Relaxed surfaces of TiC6Hf5 (P4/mmm)

Miller indices refer to the conventional cell with roughly a = 3.2 Å, c = 13.7 Å. A slab's termination, or an adsorbate's site, needn't be the most stable one. Unless it was free, the lattice is the bulk crystal's, which may come from another functional.

A (001) slab (6 C, 5 Hf and 1 Ti atoms), relaxed in r2SCAN with the first 4 atoms held:
12
Lattice="3.254 0 0 0 3.254 0 0 0 26.434" pbc="T T F"
C 0 0 11.933
Hf 1.627 1.627 11.946
Hf 0 0 14.276
C 1.627 1.627 14.282
C 0 0 7.533
Hf 1.627 1.627 7.573
Ti 0 0 9.747
C 1.627 1.627 9.715
C 0 0 16.619
Hf 1.627 1.627 16.581
Hf 0 0 18.848
C 1.627 1.627 18.928

A (001) slab (6 C, 5 Hf and 1 Ti atoms), relaxed in r2SCAN with the first 4 atoms held:
12
Lattice="3.254 0 0 0 3.254 0 0 0 26.4409" pbc="T T F"
C 0 0 12.172
Hf 1.627 1.627 12.159
Ti 0 0 14.382
C 1.627 1.627 14.382
C 0 0 7.504
Hf 1.627 1.627 7.582
C 1.627 1.627 9.808
Hf 0 0 9.854
C 0 0 16.614
Hf 1.627 1.627 16.585
Hf 0 0 18.851
C 1.627 1.627 18.944

A (110) slab (30 C, 25 Hf and 5 Ti atoms), relaxed in r2SCAN:
60
Lattice="4.6019 0 0 0 13.7642 0 0 0 24.2038" pbc="T T F"
C 0 2.198 7.516
Hf 0 4.55 7.547
C 2.301 4.557 7.472
C 0 6.882 7.46
Hf 2.301 6.882 7.54
Hf 0 9.214 7.547
C 2.301 9.207 7.472
C 0 11.566 7.516
Hf 2.301 2.217 7.587
Hf 2.301 11.548 7.587
C 2.301 0 7.658
Ti 0 0 7.757
C 0 0 9.84
Hf 0 2.247 9.836
C 2.301 2.234 9.799
C 0 4.567 9.77
Hf 2.301 4.562 9.806
Hf 0 6.882 9.797
C 2.301 6.882 9.763
C 0 9.198 9.77
Hf 2.301 9.202 9.806
Hf 0 11.517 9.836
C 2.301 11.53 9.799
Ti 2.301 0 9.857
Ti 0 0 12.102
C 2.301 0 12.102
C 0 2.229 12.102
Hf 2.301 2.238 12.102
Hf 0 4.571 12.102
C 2.301 4.573 12.102
C 0 6.882 12.102
Hf 2.301 6.882 12.102
Hf 0 9.193 12.102
C 2.301 9.191 12.102
C 0 11.535 12.102
Hf 2.301 11.526 12.102
Ti 2.301 0 14.347
C 0 0 14.363
Hf 0 2.247 14.367
C 2.301 2.234 14.405
C 0 4.567 14.434
Hf 2.301 4.562 14.398
Hf 0 6.882 14.406
C 2.301 6.882 14.441
C 0 9.198 14.434
Hf 2.301 9.202 14.398
Hf 0 11.517 14.367
C 2.301 11.53 14.405
Ti 0 0 16.447
C 2.301 0 16.546
Hf 2.301 2.217 16.617
Hf 2.301 11.548 16.617
C 0 2.198 16.688
Hf 0 4.55 16.657
C 2.301 4.557 16.731
C 0 6.882 16.744
Hf 2.301 6.882 16.664
Hf 0 9.214 16.657
C 2.301 9.207 16.731
C 0 11.566 16.688

A (111) slab (30 C, 25 Hf and 5 Ti atoms), relaxed in r2SCAN with the first 24 atoms held:
60
Lattice="4.6019 0 0 2.3009 13.9552 0 0 0 25.963" pbc="T T F"
Hf 2.301 3.353 10.887
C 4.602 3.358 10.888
C 2.301 5.65 11.271
Hf 4.602 5.65 11.271
Hf 2.301 7.947 11.655
C 4.602 7.941 11.654
Hf 4.602 10.245 12.039
C 2.301 10.258 12.041
Ti 2.301 12.438 12.405
C 4.602 12.438 12.405
Hf 2.301 0.675 12.772
C 4.602 0.662 12.77
C 2.301 2.979 13.157
Hf 4.602 2.973 13.156
Hf 2.301 5.27 13.54
C 4.602 5.27 13.54
C 2.301 7.562 13.923
Hf 4.602 7.567 13.924
Hf 2.301 9.866 14.308
C 4.602 9.878 14.31
C 2.301 12.058 14.675
Ti 4.602 12.058 14.675
C 2.301 0.283 15.039
Hf 4.602 0.296 15.041
Hf 4.602 11.231 7.574
C 2.3 11.303 7.553
C 4.602 13.233 8.057
Ti 2.3 13.232 8.159
Hf 2.301 1.452 8.328
C 4.602 1.466 8.265
C 2.301 3.748 8.602
Hf 4.602 3.725 8.677
C 4.602 6.014 8.989
Hf 2.301 6 9.069
C 2.301 8.234 9.389
Hf 4.602 8.239 9.452
Hf 2.301 10.562 9.693
C 4.602 10.564 9.651
C 2.301 12.814 10.21
Ti 4.602 12.844 10.233
C 2.301 1.057 10.508
Hf 4.602 1.075 10.56
Hf 2.301 2.584 15.403
C 4.602 2.591 15.455
C 2.301 4.865 15.83
Hf 4.602 4.864 15.782
Hf 2.301 7.221 16.331
C 4.602 7.209 16.362
Hf 4.602 9.558 16.503
C 2.3 9.591 16.565
Ti 2.301 11.718 16.715
C 4.602 11.715 16.803
Hf 4.602 13.868 17.243
C 2.301 13.844 17.309
Hf 4.602 2.174 17.633
C 2.301 2.164 17.708
Hf 2.301 4.412 18.008
C 4.602 4.439 18.093
Hf 4.602 6.538 18.462
C 2.302 6.552 18.484

A (001) slab (6 C, 5 Hf and 1 Ti atoms), relaxed in RPBE with the first 4 atoms held:
12
Lattice="3.2807 0 0 0 3.2807 0 0 0 26.5262" pbc="T T F"
Hf 0 0 12.196
C 1.64 1.64 12.19
Hf 1.64 1.64 14.545
C 0 0 14.558
C 1.64 1.64 7.491
Hf 0 0 7.59
C 0 0 9.834
Hf 1.64 1.64 9.874
Ti 0 0 16.757
C 1.64 1.64 16.793
C 0 0 19.013
Hf 1.64 1.64 18.952

A (001) slab with N added as an adsorbate (24 C, 20 Hf, 1 N and 4 Ti atoms), relaxed in RPBE with the first 32 atoms held:
49
Lattice="6.5614 0 0 0 6.5614 0 0 0 26.5262" pbc="T T F"
C 1.64 1.64 6.241
C 4.921 1.64 6.241
C 1.64 4.921 6.241
C 4.921 4.921 6.241
Hf 0 0 6.34
Hf 3.281 0 6.34
Hf 0 3.281 6.34
Hf 3.281 3.281 6.34
C 0 0 8.584
C 3.281 0 8.584
Hf 1.64 1.64 8.624
Hf 4.921 1.64 8.624
C 0 3.281 8.584
C 3.281 3.281 8.584
Hf 1.64 4.921 8.624
Hf 4.921 4.921 8.624
Hf 0 0 10.946
Hf 3.281 0 10.946
C 1.64 1.64 10.94
C 4.921 1.64 10.94
Hf 0 3.281 10.946
Hf 3.281 3.281 10.946
C 1.64 4.921 10.94
C 4.921 4.921 10.94
C 0 0 13.308
C 3.281 0 13.308
Hf 1.64 1.64 13.295
Hf 4.921 1.64 13.295
C 0 3.281 13.308
C 3.281 3.281 13.308
Hf 1.64 4.921 13.295
Hf 4.921 4.921 13.295
Ti 0.001 0 15.509
Ti 3.282 0 15.511
Ti 0 3.281 15.51
Ti 3.281 3.281 15.489
C 1.656 1.657 15.551
C 4.904 1.657 15.551
C 1.656 4.905 15.551
C 4.904 4.905 15.551
C -0.001 0 17.539
C 3.279 0 17.746
Hf 1.669 1.67 17.722
Hf 4.891 1.669 17.722
C -0.001 3.281 17.746
Hf 1.669 4.891 17.722
Hf 4.891 4.892 17.722
C 3.28 3.281 17.774
N 6.554 0 18.846
